Relaxed structures from a DFT study of interstitial F at the coincidence interface of tetragonal MoSi2(110) with Ta-terminated WC-type TaN(0001)

They can include metastable forms and reference structures, such as a clean host or a free molecule. Learned potentials proposed many of the starting structures, and made any amorphous part.

A periodic cell (FMo24N27Si48Ta36), relaxed in r2SCAN with the first 30 atoms held:
136
Lattice="9.0347 0 0 4.4959 7.8367 0 -0.1181 0.2051 24.6637" pbc="T T T"
Si 6.396 1.415 0.064
Si 6.456 6.654 0.063
N 3.025 5.264 20.648
N 9.002 5.301 20.585
N 1.533 2.676 20.651
N 4.552 2.669 20.668
N 7.564 2.652 20.658
N 6.036 5.262 20.691
N 4.522 7.891 20.704
N 7.547 7.896 20.689
N 10.575 7.888 20.663
Ta 10.449 4.485 22.004
Ta 9.118 1.787 22.111
Ta 3.07 1.867 22.112
Ta 4.491 4.326 22.139
Ta 7.537 4.374 22.051
Ta 9.072 7.039 22.062
Ta 12.073 6.965 22.113
Ta 6.097 1.79 22.206
Ta 6.049 6.993 22.217
Si 8.618 5.545 24.273
Si 1.763 1.58 24.407
Si 4.114 2.877 24.397
Si 8.509 3.006 24.384
Si 4.082 5.661 24.409
Si 10.723 6.897 24.375
Mo 4.014 0.326 24.519
Mo 8.524 0.362 24.508
Mo 10.94 4.186 24.495
Mo 6.291 4.3 24.497
Si 9.832 3.425 2.026
Si 3.032 4.721 2.046
Si 0.772 0.812 2.067
Si 5.268 0.793 2.137
Mo 3.042 2.106 2.077
Mo 7.565 2.133 2.08
Si 5.295 3.431 2.069
Si 7.554 4.729 2.059
Mo 5.272 6.034 2.097
Mo 9.812 6.024 2.051
Si 12.056 7.342 2.075
Si 7.563 7.351 2.138
Mo 4.174 0.172 4.349
Mo 8.687 0.182 4.333
Si 1.923 1.498 4.333
Si 4.147 2.783 4.333
Si 8.682 2.789 4.343
Mo 6.423 4.096 4.33
Mo 10.939 4.099 4.328
Si 8.693 5.403 4.328
Si 10.919 6.695 4.323
Si 6.445 1.495 4.35
Si 4.164 5.407 4.355
Si 6.396 6.7 4.354
Si 0.782 0.849 6.593
Si 5.283 0.845 6.62
Mo 3.041 2.154 6.6
Mo 7.558 2.154 6.59
Si 5.298 3.467 6.584
Si 9.833 3.468 6.605
Si 3.019 4.757 6.606
Si 7.533 4.761 6.585
Mo 5.287 6.079 6.592
Mo 9.802 6.08 6.584
Si 7.551 7.395 6.618
Si 12.077 7.392 6.591
Mo 8.719 0.207 8.841
Si 8.684 2.829 8.844
Mo 6.407 4.148 8.819
Si 8.703 5.461 8.809
Si 10.911 6.725 8.819
Mo 4.175 0.229 8.887
Si 1.927 1.538 8.931
Si 6.42 1.53 8.852
Si 4.154 2.831 8.893
Mo 10.939 4.139 8.851
Si 4.168 5.437 8.869
Si 6.416 6.752 8.884
Si 7.553 4.858 10.872
Si 12.023 7.425 10.896
Mo 7.553 2.24 10.958
Mo 3.033 2.323 11.146
Mo 5.301 6.072 11.114
Mo 9.788 6.078 11.101
Si 0.786 0.806 11.218
Si 5.306 0.786 11.224
Si 5.395 3.484 11.166
Si 9.719 3.502 11.176
Si 3.002 4.867 11.229
Si 7.549 7.479 11.367
F 7.535 0.816 13.262
Ta 7.531 4.404 13.403
Ta 5.833 1.923 13.474
Ta 9.24 1.915 13.486
Ta 4.462 4.368 13.503
Ta 10.61 4.361 13.521
Ta 12.065 6.662 13.454
Ta 3.035 1.632 13.638
Ta 5.989 7.006 13.575
Ta 9.059 7.009 13.568
N 7.543 2.691 14.938
N 6.028 5.249 14.943
N 9.041 5.249 14.943
N 1.543 2.633 15.011
N 4.509 2.64 15.016
N 3.029 5.215 15.006
N 4.569 7.824 15.002
N 10.486 7.829 14.997
N 7.526 7.814 15.055
Ta 7.539 4.375 16.349
Ta 3.03 1.76 16.43
Ta 6.046 1.763 16.367
Ta 9.049 1.762 16.37
Ta 4.533 4.369 16.391
Ta 10.548 4.37 16.381
Ta 6.026 6.983 16.416
Ta 9.038 6.983 16.402
Ta 12.049 6.996 16.365
N 1.518 2.642 17.821
N 4.547 2.643 17.835
N 7.543 2.64 17.804
N 9.04 5.248 17.8
N 3.026 5.26 17.811
N 6.031 5.253 17.823
N 4.519 7.869 17.824
N 7.525 7.867 17.847
N 10.554 7.877 17.815
Ta 9.061 1.782 19.245
Ta 7.537 4.395 19.22
Ta 10.548 4.398 19.22
Ta 9.038 7.014 19.236
Ta 12.058 7.004 19.245
Ta 3.034 1.782 19.267
Ta 6.055 1.781 19.259
Ta 4.534 4.397 19.259
Ta 6.029 7.007 19.284

A periodic cell (FMo24N27Si48Ta36), relaxed in r2SCAN with the first 30 atoms held:
136
Lattice="9.0347 0 0 4.4959 7.8367 0 -0.1181 0.2051 24.6637" pbc="T T T"
Si 6.396 1.415 0.064
Si 6.456 6.654 0.063
N 3.025 5.264 20.648
N 9.002 5.301 20.585
N 1.533 2.676 20.651
N 4.552 2.669 20.668
N 7.564 2.652 20.658
N 6.036 5.262 20.691
N 4.522 7.891 20.704
N 7.547 7.896 20.689
N 10.575 7.888 20.663
Ta 10.449 4.485 22.004
Ta 9.118 1.787 22.111
Ta 3.07 1.867 22.112
Ta 4.491 4.326 22.139
Ta 7.537 4.374 22.051
Ta 9.072 7.039 22.062
Ta 12.073 6.965 22.113
Ta 6.097 1.79 22.206
Ta 6.049 6.993 22.217
Si 8.618 5.545 24.273
Si 1.763 1.58 24.407
Si 4.114 2.877 24.397
Si 8.509 3.006 24.384
Si 4.082 5.661 24.409
Si 10.723 6.897 24.375
Mo 4.014 0.326 24.519
Mo 8.524 0.362 24.508
Mo 10.94 4.186 24.495
Mo 6.291 4.3 24.497
Si 9.816 3.365 2.021
Mo 9.793 5.964 2.047
Si 5.251 0.731 2.133
Si 0.753 0.753 2.07
Mo 3.021 2.045 2.078
Mo 7.549 2.074 2.087
Si 5.276 3.372 2.064
Si 3.015 4.66 2.05
Si 7.534 4.669 2.06
Mo 5.256 5.975 2.093
Si 7.548 7.291 2.141
Si 12.037 7.283 2.066
Mo 4.144 0.055 4.349
Mo 8.656 0.066 4.334
Si 1.892 1.383 4.331
Si 6.413 1.38 4.348
Si 4.112 2.668 4.333
Mo 6.387 3.981 4.33
Mo 10.904 3.985 4.328
Si 4.13 5.291 4.349
Si 8.659 5.287 4.317
Si 10.887 6.58 4.318
Si 8.647 2.672 4.35
Si 6.362 6.583 4.354
Si 0.733 0.679 6.595
Si 5.236 0.68 6.62
Mo 2.991 1.984 6.596
Mo 7.51 1.986 6.598
Si 5.247 3.295 6.581
Si 9.783 3.296 6.6
Si 2.97 4.583 6.61
Si 7.479 4.587 6.58
Mo 5.237 5.907 6.599
Mo 9.751 5.907 6.575
Si 7.503 7.226 6.61
Si 12.031 7.224 6.582
Mo 6.34 3.898 8.833
Si 8.631 5.228 8.773
Si 10.844 6.51 8.777
Si 1.858 1.311 8.915
Si 6.368 1.304 8.878
Si 4.09 2.601 8.921
Si 8.62 2.595 8.875
Mo 10.895 3.891 8.857
Si 4.105 5.213 8.873
Si 6.343 6.525 8.876
Mo 13.137 7.834 8.858
Mo 8.593 7.861 8.877
Si 7.502 4.549 10.854
Mo 9.658 5.8 10.902
Si 11.952 7.117 10.884
Mo 7.489 1.927 11.12
Mo 5.241 5.821 11.124
Si 5.263 0.537 11.215
Si 0.653 0.554 11.233
Mo 2.94 1.953 11.174
Si 5.29 3.237 11.204
Si 9.677 3.305 11.206
Si 2.928 4.587 11.193
Si 7.517 7.066 11.205
F 10.719 6.308 13.201
Ta 7.563 4.484 13.395
Ta 12.43 7.344 13.434
Ta 6.018 1.854 13.504
Ta 9.169 1.904 13.518
Ta 10.673 4.288 13.515
Ta 4.488 4.456 13.495
Ta 6.105 7.155 13.533
Ta 8.938 7.246 13.527
Ta 3.091 1.857 13.723
N 7.59 2.736 14.918
N 9.062 5.335 14.927
N 6.066 5.356 14.916
N 0.118 0.158 15.018
N 6.099 0.199 14.988
N 1.566 2.741 15.044
N 4.604 2.754 15.03
N 3.123 5.305 14.993
N 7.577 7.936 15.058
Ta 7.583 4.468 16.337
Ta 6.09 1.859 16.392
Ta 9.097 1.864 16.399
Ta 4.577 4.468 16.388
Ta 10.593 4.478 16.369
Ta 6.075 7.072 16.409
Ta 9.093 7.07 16.378
Ta 12.096 7.08 16.356
Ta 3.073 1.849 16.452
N 1.549 2.708 17.83
N 4.578 2.705 17.846
N 7.578 2.707 17.812
N 3.055 5.324 17.805
N 6.066 5.324 17.817
N 9.069 5.319 17.789
N 4.552 7.926 17.826
N 7.558 7.921 17.842
N 10.583 7.933 17.812
Ta 7.552 4.431 19.216
Ta 10.564 4.434 19.217
Ta 9.055 7.045 19.23
Ta 12.075 7.038 19.243
Ta 3.051 1.813 19.273
Ta 6.07 1.812 19.267
Ta 9.077 1.815 19.252
Ta 4.549 4.43 19.259
Ta 6.046 7.039 19.281

A periodic cell (FMo24N27Si48Ta36), relaxed in r2SCAN with the first 30 atoms held:
136
Lattice="9.0347 0 0 4.4959 7.8367 0 -0.1181 0.2051 24.6637" pbc="T T T"
Si 6.396 1.415 0.064
Si 6.456 6.654 0.063
N 3.025 5.264 20.648
N 9.002 5.301 20.585
N 1.533 2.676 20.651
N 4.552 2.669 20.668
N 7.564 2.652 20.658
N 6.036 5.262 20.691
N 4.522 7.891 20.704
N 7.547 7.896 20.689
N 10.575 7.888 20.663
Ta 10.449 4.485 22.004
Ta 9.118 1.787 22.111
Ta 3.07 1.867 22.112
Ta 4.491 4.326 22.139
Ta 7.537 4.374 22.051
Ta 9.072 7.039 22.062
Ta 12.073 6.965 22.113
Ta 6.097 1.79 22.206
Ta 6.049 6.993 22.217
Si 8.618 5.545 24.273
Si 1.763 1.58 24.407
Si 4.114 2.877 24.397
Si 8.509 3.006 24.384
Si 4.082 5.661 24.409
Si 10.723 6.897 24.375
Mo 4.014 0.326 24.519
Mo 8.524 0.362 24.508
Mo 10.94 4.186 24.495
Mo 6.291 4.3 24.497
Si 9.838 3.408 2.024
Si 3.038 4.703 2.046
Si 0.777 0.796 2.066
Si 5.273 0.775 2.136
Mo 3.047 2.089 2.079
Mo 7.571 2.116 2.082
Si 5.3 3.416 2.068
Si 7.558 4.712 2.058
Mo 5.277 6.018 2.099
Mo 9.817 6.007 2.053
Si 7.57 7.334 2.137
Si 12.061 7.325 2.071
Mo 4.185 0.14 4.349
Mo 8.698 0.149 4.336
Si 1.934 1.466 4.329
Si 6.457 1.464 4.348
Si 4.158 2.752 4.332
Si 8.692 2.757 4.345
Mo 6.433 4.064 4.333
Mo 10.949 4.066 4.331
Si 8.703 5.37 4.324
Si 10.929 6.661 4.32
Si 4.174 5.373 4.353
Si 6.406 6.666 4.352
Si 0.796 0.802 6.585
Si 5.302 0.801 6.603
Mo 3.058 2.107 6.601
Mo 7.571 2.11 6.596
Si 5.316 3.42 6.59
Si 9.844 3.419 6.608
Si 3.032 4.706 6.606
Si 7.546 4.71 6.586
Mo 5.303 6.026 6.601
Mo 9.815 6.032 6.584
Si 7.566 7.347 6.613
Si 12.093 7.344 6.588
Mo 8.728 0.16 8.836
Si 8.717 5.383 8.804
Si 10.926 6.663 8.798
Mo 4.186 0.169 8.877
Si 1.94 1.482 8.909
Si 6.452 1.459 8.861
Si 4.179 2.773 8.893
Si 8.698 2.754 8.875
Mo 6.436 4.061 8.853
Mo 10.952 4.073 8.856
Si 4.182 5.376 8.877
Si 6.426 6.692 8.868
Si 7.587 4.766 10.91
Si 12.051 7.33 10.863
Mo 9.83 6.021 11.049
Mo 7.575 2.056 11.092
Mo 3.08 2.244 11.118
Mo 5.307 6.015 11.084
Si 0.817 0.743 11.236
Si 5.346 0.707 11.216
Si 5.424 3.417 11.211
Si 9.77 3.421 11.207
Si 3.014 4.818 11.237
Si 7.578 7.452 11.157
Ta 7.496 4.129 13.418
F 7.532 6.105 13.37
Ta 12.065 7.045 13.4
Ta 5.954 1.819 13.506
Ta 9.087 1.822 13.53
Ta 4.433 4.393 13.493
Ta 10.616 4.392 13.516
Ta 9.259 7.114 13.531
Ta 3.011 1.65 13.628
Ta 5.796 7.099 13.569
N 7.534 2.629 14.946
N 1.528 2.655 14.996
N 4.5 2.658 14.995
N 5.939 5.237 14.983
N 9.121 5.244 14.981
N 3.021 5.271 14.966
N 4.492 7.901 14.999
N 10.556 7.911 14.985
N 7.516 7.899 15.072
Ta 7.535 4.402 16.346
Ta 3.023 1.782 16.423
Ta 6.036 1.79 16.391
Ta 9.046 1.79 16.395
Ta 4.52 4.395 16.383
Ta 10.55 4.399 16.374
Ta 6.023 7.001 16.406
Ta 9.033 7.003 16.384
Ta 12.045 7.02 16.375
N 1.515 2.657 17.825
N 4.542 2.657 17.837
N 7.54 2.659 17.811
N 3.022 5.283 17.81
N 6.029 5.272 17.817
N 9.035 5.27 17.793
N 4.517 7.881 17.828
N 7.522 7.877 17.84
N 10.548 7.889 17.816
Ta 7.535 4.405 19.218
Ta 10.547 4.407 19.219
Ta 9.036 7.022 19.231
Ta 12.056 7.013 19.248
Ta 3.033 1.789 19.267
Ta 6.052 1.789 19.266
Ta 9.061 1.79 19.252
Ta 4.532 4.405 19.258
Ta 6.028 7.015 19.28

A periodic cell (FMo24N27Si48Ta36), relaxed in r2SCAN with the first 30 atoms held:
136
Lattice="9.0347 0 0 4.4959 7.8367 0 -0.1181 0.2051 24.6637" pbc="T T T"
Si 6.396 1.415 0.064
Si 6.456 6.654 0.063
N 3.025 5.264 20.648
N 9.002 5.301 20.585
N 1.533 2.676 20.651
N 4.552 2.669 20.668
N 7.564 2.652 20.658
N 6.036 5.262 20.691
N 4.522 7.891 20.704
N 7.547 7.896 20.689
N 10.575 7.888 20.663
Ta 10.449 4.485 22.004
Ta 9.118 1.787 22.111
Ta 3.07 1.867 22.112
Ta 4.491 4.326 22.139
Ta 7.537 4.374 22.051
Ta 9.072 7.039 22.062
Ta 12.073 6.965 22.113
Ta 6.097 1.79 22.206
Ta 6.049 6.993 22.217
Si 8.618 5.545 24.273
Si 1.763 1.58 24.407
Si 4.114 2.877 24.397
Si 8.509 3.006 24.384
Si 4.082 5.661 24.409
Si 10.723 6.897 24.375
Mo 4.014 0.326 24.519
Mo 8.524 0.362 24.508
Mo 10.94 4.186 24.495
Mo 6.291 4.3 24.497
Si 9.871 3.35 2.024
Si 3.072 4.644 2.045
Si 0.808 0.739 2.069
Si 5.308 0.714 2.138
Mo 3.08 2.031 2.083
Mo 7.603 2.059 2.087
Si 5.333 3.359 2.071
Si 7.591 4.657 2.057
Mo 5.312 5.959 2.103
Mo 9.851 5.951 2.056
Si 7.605 7.274 2.139
Si 12.093 7.269 2.071
Mo 8.762 0.036 4.341
Si 1.998 1.353 4.334
Si 4.221 2.64 4.334
Si 8.754 2.644 4.346
Mo 6.496 3.954 4.338
Mo 11.012 3.954 4.335
Si 8.767 5.259 4.324
Si 10.993 6.55 4.322
Si 6.522 1.352 4.352
Si 4.236 5.261 4.355
Si 6.471 6.555 4.354
Mo 8.746 7.863 4.357
Si 0.889 0.638 6.593
Si 5.395 0.634 6.613
Mo 3.148 1.945 6.609
Mo 7.668 1.948 6.605
Si 5.408 3.254 6.588
Si 9.94 3.253 6.603
Si 3.125 4.539 6.613
Si 7.639 4.547 6.587
Mo 5.392 5.864 6.606
Mo 9.914 5.858 6.59
Si 7.661 7.18 6.619
Si 12.187 7.182 6.591
Mo 6.556 3.846 8.846
Si 8.849 5.167 8.806
Si 11.039 6.449 8.796
Si 6.574 1.249 8.869
Si 2.078 1.251 8.923
Si 4.311 2.537 8.899
Si 8.832 2.548 8.882
Mo 11.099 3.847 8.895
Si 4.314 5.161 8.865
Si 6.544 6.47 8.874
Mo 8.811 7.761 8.87
Mo 13.34 7.802 8.854
Si 12.157 7.069 10.849
Si 7.766 4.445 10.882
Mo 3.334 1.792 11.129
Mo 7.722 1.87 11.113
Mo 5.48 5.737 11.069
Mo 9.953 5.748 11.089
Si 5.519 0.464 11.231
Si 0.937 0.606 11.222
Si 5.546 3.195 11.204
Si 3.114 4.456 11.197
Si 7.72 6.984 11.196
Si 10.029 3.114 11.354
F 4.462 6.252 13.003
Ta 7.477 4.494 13.411
Ta 11.747 7.299 13.44
Ta 5.927 1.857 13.51
Ta 4.428 4.233 13.472
Ta 8.988 7.193 13.53
Ta 6.184 7.286 13.489
Ta 8.974 1.872 13.567
Ta 10.507 4.536 13.56
Ta 2.848 1.958 13.664
N 7.483 2.744 14.944
N 6.01 5.338 14.92
N 8.992 5.37 14.944
N -0.03 0.167 14.971
N 2.989 0.154 15.029
N 5.981 0.161 15.003
N 4.464 2.728 15.021
N 10.443 2.779 15.043
N 2.947 5.335 14.967
Ta 7.488 4.479 16.346
Ta 2.981 1.863 16.437
Ta 5.992 1.869 16.394
Ta 8.999 1.863 16.404
Ta 4.488 4.479 16.364
Ta 10.501 4.482 16.392
Ta 5.98 7.079 16.374
Ta 8.99 7.088 16.388
Ta 12.014 7.082 16.358
N 1.487 2.709 17.833
N 4.514 2.713 17.836
N 7.506 2.712 17.815
N 3.002 5.33 17.803
N 5.999 5.329 17.805
N 9.001 5.329 17.797
N 4.492 7.925 17.817
N 7.493 7.928 17.833
N 10.521 7.939 17.815
Ta 7.518 4.435 19.219
Ta 10.532 4.436 19.222
Ta 9.021 7.049 19.233
Ta 12.043 7.039 19.243
Ta 3.019 1.816 19.268
Ta 6.039 1.815 19.267
Ta 9.046 1.815 19.254
Ta 4.519 4.433 19.252
Ta 6.015 7.042 19.271

A periodic cell (FMo24N27Si48Ta36), relaxed in r2SCAN with the first 30 atoms held:
136
Lattice="9.0347 0 0 4.4959 7.8367 0 -0.1181 0.2051 24.6637" pbc="T T T"
Si 6.396 1.415 0.064
Si 6.456 6.654 0.063
N 3.025 5.264 20.648
N 9.002 5.301 20.585
N 1.533 2.676 20.651
N 4.552 2.669 20.668
N 7.564 2.652 20.658
N 6.036 5.262 20.691
N 4.522 7.891 20.704
N 7.547 7.896 20.689
N 10.575 7.888 20.663
Ta 10.449 4.485 22.004
Ta 9.118 1.787 22.111
Ta 3.07 1.867 22.112
Ta 4.491 4.326 22.139
Ta 7.537 4.374 22.051
Ta 9.072 7.039 22.062
Ta 12.073 6.965 22.113
Ta 6.097 1.79 22.206
Ta 6.049 6.993 22.217
Si 8.618 5.545 24.273
Si 1.763 1.58 24.407
Si 4.114 2.877 24.397
Si 8.509 3.006 24.384
Si 4.082 5.661 24.409
Si 10.723 6.897 24.375
Mo 4.014 0.326 24.519
Mo 8.524 0.362 24.508
Mo 10.94 4.186 24.495
Mo 6.291 4.3 24.497
Si 9.808 3.419 2.02
Si 3.008 4.715 2.046
Mo 9.788 6.017 2.047
Si 0.747 0.805 2.064
Si 5.244 0.787 2.132
Mo 3.016 2.099 2.074
Mo 7.543 2.127 2.08
Si 5.271 3.425 2.062
Si 7.53 4.722 2.057
Mo 5.248 6.028 2.091
Si 7.54 7.346 2.136
Si 12.031 7.335 2.069
Mo 4.129 0.161 4.344
Mo 8.641 0.169 4.328
Si 1.874 1.484 4.32
Si 6.4 1.484 4.345
Si 4.102 2.772 4.324
Si 8.635 2.776 4.344
Mo 6.378 4.086 4.323
Mo 10.892 4.087 4.323
Si 4.118 5.396 4.344
Si 8.649 5.393 4.318
Si 6.35 6.689 4.35
Si 10.873 6.683 4.32
Si 0.71 0.831 6.588
Si 5.217 0.826 6.611
Mo 2.969 2.136 6.582
Mo 7.49 2.136 6.588
Si 5.235 3.451 6.566
Si 9.759 3.45 6.601
Si 2.947 4.742 6.593
Si 7.473 4.746 6.568
Mo 5.221 6.062 6.588
Mo 9.735 6.063 6.578
Si 7.487 7.376 6.612
Si 12.009 7.374 6.584
Si 4.043 2.803 8.812
Mo 6.338 4.113 8.797
Mo 10.842 4.118 8.831
Si 8.608 5.429 8.827
Si 10.809 6.705 8.812
Mo 4.081 0.207 8.868
Mo 8.616 0.197 8.852
Si 1.831 1.511 8.905
Si 6.338 1.497 8.861
Si 8.595 2.8 8.866
Si 4.072 5.425 8.851
Si 6.333 6.733 8.866
Si 5.176 3.449 10.896
Si 7.411 4.809 10.934
Si 11.894 7.396 10.898
Mo 7.453 2.1 11.07
Mo 2.907 2.306 11.097
Mo 9.685 6.042 11.084
Mo 5.194 6.054 11.075
Si 0.722 0.758 11.185
Si 9.634 3.475 11.206
Si 2.902 4.873 11.199
Si 5.142 0.838 11.32
Si 7.5 7.437 11.358
F 6.046 3.543 13.252
Ta 7.844 4.472 13.437
Ta 12.106 7.039 13.431
Ta 9.14 1.851 13.494
Ta 10.646 4.372 13.502
Ta 4.313 4.51 13.472
Ta 3.139 1.648 13.588
Ta 6.162 1.568 13.63
Ta 6.025 7 13.559
Ta 9.105 7.032 13.573
N 1.594 2.633 14.976
N 4.535 2.61 15.003
N 7.653 2.615 14.982
N 3.059 5.279 14.974
N 6.072 5.331 14.972
N 9.115 5.274 14.98
N 7.578 7.835 15.042
N 4.571 7.883 14.975
N 10.608 7.857 15.034
Ta 3.072 1.773 16.411
Ta 6.082 1.784 16.413
Ta 9.103 1.778 16.384
Ta 4.577 4.389 16.365
Ta 7.575 4.391 16.354
Ta 10.594 4.392 16.374
Ta 6.066 7.002 16.407
Ta 9.083 6.995 16.411
Ta 12.097 7.005 16.389
N 1.552 2.654 17.819
N 4.572 2.656 17.834
N 7.576 2.654 17.817
N 3.058 5.269 17.807
N 6.059 5.267 17.815
N 9.069 5.262 17.8
N 4.549 7.875 17.831
N 7.556 7.875 17.842
N 10.581 7.881 17.834
Ta 7.552 4.402 19.22
Ta 10.565 4.402 19.218
Ta 9.053 7.019 19.24
Ta 3.049 1.787 19.264
Ta 6.069 1.786 19.271
Ta 9.078 1.787 19.251
Ta 4.548 4.402 19.252
Ta 6.045 7.013 19.282
Ta 12.075 7.009 19.253

A periodic cell (FMo24N27Si48Ta36), relaxed in r2SCAN with the first 30 atoms held:
136
Lattice="9.0347 0 0 4.4959 7.8367 0 -0.1181 0.2051 24.6637" pbc="T T T"
Si 6.396 1.415 0.064
Si 6.456 6.654 0.063
N 3.025 5.264 20.648
N 9.002 5.301 20.585
N 1.533 2.676 20.651
N 4.552 2.669 20.668
N 7.564 2.652 20.658
N 6.036 5.262 20.691
N 4.522 7.891 20.704
N 7.547 7.896 20.689
N 10.575 7.888 20.663
Ta 10.449 4.485 22.004
Ta 9.118 1.787 22.111
Ta 3.07 1.867 22.112
Ta 4.491 4.326 22.139
Ta 7.537 4.374 22.051
Ta 9.072 7.039 22.062
Ta 12.073 6.965 22.113
Ta 6.097 1.79 22.206
Ta 6.049 6.993 22.217
Si 8.618 5.545 24.273
Si 1.763 1.58 24.407
Si 4.114 2.877 24.397
Si 8.509 3.006 24.384
Si 4.082 5.661 24.409
Si 10.723 6.897 24.375
Mo 4.014 0.326 24.519
Mo 8.524 0.362 24.508
Mo 10.94 4.186 24.495
Mo 6.291 4.3 24.497
Si 9.823 3.392 2.021
Si 3.024 4.687 2.047
Mo 9.802 5.991 2.048
Si 0.762 0.779 2.066
Si 5.26 0.759 2.134
Mo 3.032 2.072 2.074
Mo 7.557 2.1 2.082
Si 5.286 3.399 2.065
Si 7.544 4.696 2.058
Mo 5.264 6.001 2.094
Si 7.556 7.318 2.138
Si 12.045 7.308 2.068
Mo 4.158 0.11 4.346
Mo 8.67 0.116 4.33
Si 1.906 1.433 4.325
Si 6.429 1.431 4.348
Si 4.132 2.72 4.326
Si 8.663 2.724 4.344
Mo 6.406 4.034 4.329
Mo 10.922 4.033 4.323
Si 4.147 5.342 4.348
Si 8.675 5.339 4.323
Si 10.902 6.63 4.318
Si 6.38 6.636 4.351
Si 0.754 0.753 6.584
Si 5.262 0.752 6.618
Mo 3.013 2.062 6.589
Mo 7.533 2.062 6.593
Si 5.278 3.372 6.576
Si 9.8 3.372 6.592
Si 2.993 4.662 6.599
Si 7.509 4.664 6.591
Mo 5.266 5.981 6.594
Mo 9.777 5.981 6.572
Si 7.529 7.299 6.611
Si 12.051 7.297 6.583
Mo 8.67 0.094 8.839
Mo 6.378 4.003 8.845
Mo 10.891 4.035 8.832
Si 4.144 5.325 8.848
Si 8.666 5.341 8.802
Si 10.872 6.618 8.798
Mo 4.155 0.093 8.854
Si 1.881 1.395 8.866
Si 6.402 1.403 8.878
Si 4.143 2.704 8.859
Si 8.644 2.696 8.883
Si 6.386 6.625 8.889
Mo 2.946 2.082 10.945
Si 7.54 4.677 10.877
Si 11.994 7.277 10.891
Si 2.977 4.725 11.039
Mo 7.519 2.019 11.129
Mo 5.287 5.926 11.13
Mo 9.751 5.943 11.097
Si 0.767 0.675 11.236
Si 5.286 3.325 11.247
Si 9.754 3.36 11.239
Si 5.22 0.688 11.269
Si 7.527 7.339 11.356
F 3.073 3.475 13.314
Ta 7.575 4.474 13.41
Ta 12.087 7.07 13.42
Ta 3.103 1.48 13.532
Ta 6.055 1.894 13.522
Ta 9.128 1.886 13.507
Ta 10.451 4.604 13.549
Ta 4.715 4.608 13.551
Ta 6.009 7.094 13.585
Ta 9.106 7.073 13.578
N 7.573 2.686 14.936
N 1.505 2.655 15.005
N 4.613 2.651 15.02
N 6.069 5.324 14.985
N 9.072 5.318 14.982
N 3.052 5.364 14.982
N 4.534 7.939 14.977
N 10.585 7.939 14.98
N 7.556 7.856 15.051
Ta 3.054 1.813 16.391
Ta 6.068 1.815 16.392
Ta 9.074 1.818 16.383
Ta 4.548 4.419 16.385
Ta 7.564 4.426 16.367
Ta 10.582 4.419 16.372
Ta 6.049 7.034 16.423
Ta 9.064 7.036 16.41
Ta 12.075 7.049 16.374
N 1.543 2.675 17.813
N 4.555 2.675 17.83
N 7.562 2.68 17.816
N 3.043 5.295 17.809
N 6.049 5.291 17.826
N 9.056 5.287 17.802
N 4.536 7.9 17.831
N 7.543 7.903 17.84
N 10.569 7.908 17.826
Ta 9.071 1.8 19.25
Ta 7.545 4.414 19.224
Ta 10.558 4.416 19.216
Ta 9.048 7.032 19.238
Ta 12.067 7.022 19.25
Ta 3.043 1.799 19.258
Ta 6.062 1.799 19.267
Ta 4.541 4.414 19.256
Ta 6.038 7.026 19.284
